Relaxed surfaces of PbO2 (Pbca)

Miller indices refer to the conventional cell with roughly a = 10.6 Å, b = 5.5 Å, c = 5.3 Å. A slab's termination, or an adsorbate's site, needn't be the most stable one. Unless it was free, the lattice is the bulk crystal's, which may come from another functional.

A (311) slab (64 O and 32 Pb atoms), relaxed in r2SCAN with the first 35 atoms held:
96
Lattice="7.6093 0 0 3.645 15.5072 0 0 0 24.7666" pbc="T T F"
O 2.736 11.32 10.523
O 6.483 3.458 10.623
Pb 8.568 9.913 10.555
O 1.71 4.782 10.652
O 8.349 7.55 10.749
O 6.431 15.352 10.704
O 4.609 7.897 11.029
O 6.526 0.095 11.074
Pb 10.229 13.349 11.168
O 3.639 2.761 11.264
Pb 6.639 13.193 11.311
Pb 4.509 0.806 11.799
O 7.509 11.239 11.846
Pb 0.919 0.65 11.942
O 4.622 13.904 12.036
O 6.539 6.102 12.081
O 2.799 6.449 12.361
O 8.362 14.155 12.405
O 9.438 9.217 12.458
O 4.665 10.542 12.487
O 0.803 2.679 12.587
Pb 2.58 4.087 12.555
Pb 6.6 3.931 12.699
Pb 8.406 7.269 12.987
Pb 4.816 7.113 13.13
O 6.594 8.52 13.099
O 2.732 0.658 13.199
O 5.568 1.982 13.228
O 4.597 4.75 13.324
O 10.289 12.552 13.28
O 8.467 5.097 13.605
O 6.42 12.803 13.649
Pb 6.477 10.549 13.743
O 11.142 15.468 13.84
Pb 2.887 10.393 13.887
O 7.99 9.439 6.113
O 10.382 12.147 6.968
Pb 2.434 9.73 7.058
O 6.653 12.222 7.138
O 5.181 14.942 7.545
Pb 6.62 9.702 7.581
O 8.492 15.037 7.593
O 6.036 7.621 7.95
Pb 4.72 12.79 7.914
Pb 8.577 12.871 7.872
O 4.661 10.46 8.022
O 6.545 2.564 8.086
O 1.631 6.194 8.149
O 2.864 2.745 8.326
O 8.075 5.566 8.372
O 8.495 10.667 8.499
Pb 2.937 0.545 8.579
Pb 6.623 0.468 8.722
O 10.786 13.913 9.055
Pb 8.339 3.452 9.222
Pb 4.684 3.404 9.382
O 2.735 8.877 9.416
O 4.755 1.215 9.596
O 4.577 5.519 9.606
O 0.889 1.332 9.692
Pb 6.347 7.016 9.905
O 6.534 9.402 9.878
O 5.381 12.199 9.917
O 8.326 13.284 9.94
Pb 2.745 6.749 10.069
Pb 4.522 10.109 10.341
O 3.765 8.461 14.411
Pb 4.483 13.599 14.367
Pb 8.373 13.348 14.54
O 2.704 3.371 14.631
O 8.506 10.967 14.566
O 6.579 3.632 14.968
O 4.336 11.522 15.132
O 8.396 15.353 15.146
Pb 6.441 1.296 15.201
O 5.448 6.401 15.159
O 8.629 7.637 15.18
Pb 2.786 1.085 15.308
Pb 4.562 4.305 15.483
Pb 8.562 4.29 15.737
O 5.747 14.626 15.738
O 6.374 9.8 15.776
O 0.876 2.087 16.065
O 4.537 2.24 16.2
Pb 2.989 7.62 16.232
O 2.914 5.466 16.338
Pb 6.757 7.486 16.511
O 2.659 9.781 16.496
O 10.715 13.998 16.514
Pb 8.258 10.539 16.735
O 8.216 12.595 16.661
O 10.561 15.171 16.956
O 7.542 5.556 17.069
Pb 4.678 10.527 17.224
O 4.751 8.136 17.343
O 7.877 8.789 17.817
